Relaxed surfaces of La3MoO6 (R-3)

Miller indices refer to the conventional cell with roughly a = 10.1 Å, c = 11.4 Å. A slab's termination, or an adsorbate's site, needn't be the most stable one. Unless it was free, the lattice is the bulk crystal's, which may come from another functional.

A (21-34) slab (24 La, 8 Mo and 48 O atoms, net moment 0.1 μB), relaxed in r2SCAN with the first 40 atoms held:
80
Lattice="6.9038 0 0 1.1516 22.3396 0 0 0 22.7283" pbc="T T F"
O 4.726 18.127 6.697
La 4.88 10.056 6.766
La 7.29 13.991 6.822
O 6.297 20.592 6.77
O 0.919 6.594 6.922
O 2.743 9.449 6.945
La 3.987 20.439 6.913
O 6.579 11.818 6.978
O 2.548 14.417 7.013
Mo 6.702 18.58 7.001
O 3.044 0.389 7.111
O 5.902 2.895 7.083
La 2.79 16.846 7.109
La 5.399 0.651 7.248
Mo 2.852 7.21 7.199
O 7.245 16.454 7.207
La 0.834 4.32 7.335
O 3.202 5.285 7.263
O 1.917 19.056 7.336
O 4.864 7.899 7.389
La 4.31 3.784 8.681
O 4.309 11.385 8.679
O 0.218 0.134 8.825
La 6.635 7.49 8.787
O 5.928 14.009 8.778
O 2.006 2.932 8.883
O 2.165 7.729 8.979
La 3.534 13.693 9.027
O 6.318 18.774 8.973
Mo 2.297 0.772 9.059
O 6.331 5.11 9.146
La 2.211 10.19 9.092
Mo 6.324 11.942 9.059
O 3.58 16.154 9.14
O 3.739 20.951 9.236
O 4.375 1.409 9.294
O 6.721 9.874 9.341
La 6.013 16.393 9.332
O 1.436 12.498 9.44
La 1.435 20.099 9.438
La 4.865 19.553 10.771
La 6.071 0.926 10.876
O 7.674 16.007 10.935
O 1.624 1.057 11.108
O 3.939 4.624 11.083
La 3.174 7.057 11.138
O 3.245 9.464 11.082
O 5.664 12.307 11.081
O 2.556 18.782 11.071
La 1.754 3.534 11.247
O 5.648 7.398 11.212
Mo 2.851 16.551 11.191
O 6.814 20.924 11.201
Mo 5.964 5.304 11.252
O 3.122 14.435 11.322
O 4.943 17.23 11.421
O 6.284 3.218 11.5
O 1.069 5.862 11.539
La 5.565 9.951 11.568
La 0.798 13.544 11.617
Mo 2.346 10.053 12.827
O 1.978 12.054 12.838
La 4.251 13.058 12.899
O 4.467 20.533 12.931
O 4.869 0.832 13.017
La 6.664 16.695 12.989
La 2.427 0.399 13.135
O 7.267 9.489 13.055
O 2.523 7.862 13.153
O 6.145 14.474 13.192
O 2.141 16.883 13.152
Mo 6.595 21.02 13.208
O 2.618 2.789 13.298
La 4.8 3.296 13.346
O 5.74 5.375 13.341
O 4.256 10.793 13.256
La 7.263 7.249 13.375
La 2.428 19.151 13.392
O 7.004 19.064 13.558
O 1.64 21.453 13.596

A (21-34) slab (24 La, 8 Mo and 48 O atoms), relaxed in HSE06+D4 with the first 40 atoms held:
80
Lattice="6.9038 0 0 1.1516 22.3396 0 0 0 22.7283" pbc="T T F"
O 4.726 18.127 6.697
La 4.88 10.056 6.766
La 7.29 13.991 6.822
O 6.297 20.592 6.77
O 0.919 6.594 6.922
O 2.743 9.449 6.945
La 3.987 20.439 6.913
O 6.579 11.818 6.978
O 2.548 14.417 7.013
Mo 6.702 18.58 7.001
O 3.044 0.389 7.111
O 5.902 2.895 7.083
La 2.79 16.846 7.109
La 5.399 0.651 7.248
Mo 2.852 7.21 7.199
O 7.245 16.454 7.207
La 0.834 4.32 7.335
O 3.202 5.285 7.263
O 1.917 19.056 7.336
O 4.864 7.899 7.389
La 4.31 3.784 8.681
O 4.309 11.385 8.679
O 0.218 0.134 8.825
La 6.635 7.49 8.787
O 5.928 14.009 8.778
O 2.006 2.932 8.883
O 2.165 7.729 8.979
La 3.534 13.693 9.027
O 6.318 18.774 8.973
Mo 2.297 0.772 9.059
O 6.331 5.11 9.146
La 2.211 10.19 9.092
Mo 6.324 11.942 9.059
O 3.58 16.154 9.14
O 3.739 20.951 9.236
O 4.375 1.409 9.294
O 6.721 9.874 9.341
La 6.013 16.393 9.332
O 1.436 12.498 9.44
La 1.435 20.099 9.438
La 4.871 19.551 10.745
La 6.07 0.929 10.844
O 7.686 16.016 10.893
O 3.934 4.624 11.05
O 3.247 9.454 11.046
O 2.57 18.777 11.017
O 1.606 1.075 11.071
La 3.169 7.059 11.084
O 5.689 12.297 11.071
O 6.807 20.928 11.132
La 1.737 3.548 11.209
Mo 5.963 5.296 11.221
O 5.632 7.381 11.167
Mo 2.858 16.548 11.162
O 3.125 14.435 11.284
O 4.955 17.234 11.374
O 6.281 3.21 11.46
O 1.067 5.857 11.494
La 5.548 9.946 11.523
La 0.812 13.532 11.597
Mo 2.359 10.048 12.787
O 2.006 12.059 12.78
La 4.267 13.044 12.845
O 7.276 9.473 12.941
La 6.682 16.691 12.93
O 4.467 20.545 12.878
O 4.853 0.819 12.959
La 2.425 0.407 13.054
O 2.512 7.852 13.09
O 6.153 14.487 13.132
O 2.141 16.908 13.108
Mo 6.589 21.029 13.13
O 2.617 2.781 13.228
O 4.273 10.807 13.205
La 4.785 3.312 13.266
O 5.749 5.359 13.308
La 7.263 7.25 13.29
La 2.408 19.168 13.314
O 7.008 19.066 13.452
O 1.643 21.458 13.5

A (21-34) slab with OH added as an adsorbate (1 H, 24 La, 8 Mo and 49 O atoms, net moment 1 μB), relaxed in HSE06+D4 with the first 40 atoms held:
82
Lattice="6.9038 0 0 1.1516 22.3396 0 0 0 22.7283" pbc="T T F"
O 4.726 18.127 6.697
La 4.88 10.056 6.766
La 7.29 13.991 6.822
O 6.297 20.592 6.77
O 0.919 6.594 6.922
O 2.743 9.449 6.945
La 3.987 20.439 6.913
O 6.579 11.818 6.978
O 2.548 14.417 7.013
Mo 6.702 18.58 7.001
O 3.044 0.389 7.111
O 5.902 2.895 7.083
La 2.79 16.846 7.109
La 5.399 0.651 7.248
Mo 2.852 7.21 7.199
O 7.245 16.454 7.207
La 0.834 4.32 7.335
O 3.202 5.285 7.263
O 1.917 19.056 7.336
O 4.864 7.899 7.389
La 4.31 3.784 8.681
O 4.309 11.385 8.679
O 0.218 0.134 8.825
La 6.635 7.49 8.787
O 5.928 14.009 8.778
O 2.006 2.932 8.883
O 2.165 7.729 8.979
La 3.534 13.693 9.027
O 6.318 18.774 8.973
Mo 2.297 0.772 9.059
O 6.331 5.11 9.146
La 2.211 10.19 9.092
Mo 6.324 11.942 9.059
O 3.58 16.154 9.14
O 3.739 20.951 9.236
O 4.375 1.409 9.294
O 6.721 9.874 9.341
La 6.013 16.393 9.332
O 1.436 12.498 9.44
La 1.435 20.099 9.438
La 4.9 19.573 10.783
La 6.087 0.872 10.876
O 7.654 15.962 10.908
O 2.564 18.705 10.941
O 3.918 4.685 11.029
O 1.611 1.112 11.112
La 3.146 7.03 11.067
O 3.217 9.485 11.079
O 5.664 12.277 11.081
La 1.716 3.492 11.208
Mo 5.95 5.307 11.213
O 5.609 7.432 11.179
Mo 2.83 16.58 11.179
O 6.905 20.876 11.151
O 3.11 14.381 11.335
O 6.261 3.251 11.45
O 4.927 17.183 11.358
O 1.058 5.914 11.504
La 5.553 9.921 11.47
La 0.787 13.582 11.565
O 1.944 11.887 12.675
O 4.215 20.657 12.7
O 4.738 0.95 12.85
Mo 2.395 10.015 12.823
La 4.283 13.051 12.816
O 7.329 9.514 12.862
La 6.605 16.755 12.948
O 2.514 7.967 13.113
O 6.092 14.408 13.109
O 2.019 17.011 13.073
O 4.192 10.664 13.25
La 2.132 19.376 13.165
Mo 6.293 21.167 13.202
La 2.332 0.453 13.277
O 2.567 2.886 13.277
La 4.744 3.286 13.258
O 5.74 5.421 13.294
La 7.211 7.229 13.26
O 6.726 19.086 13.28
O 1.417 21.617 13.513
O 5.239 21.611 14.979
H 5.786 21.978 15.672
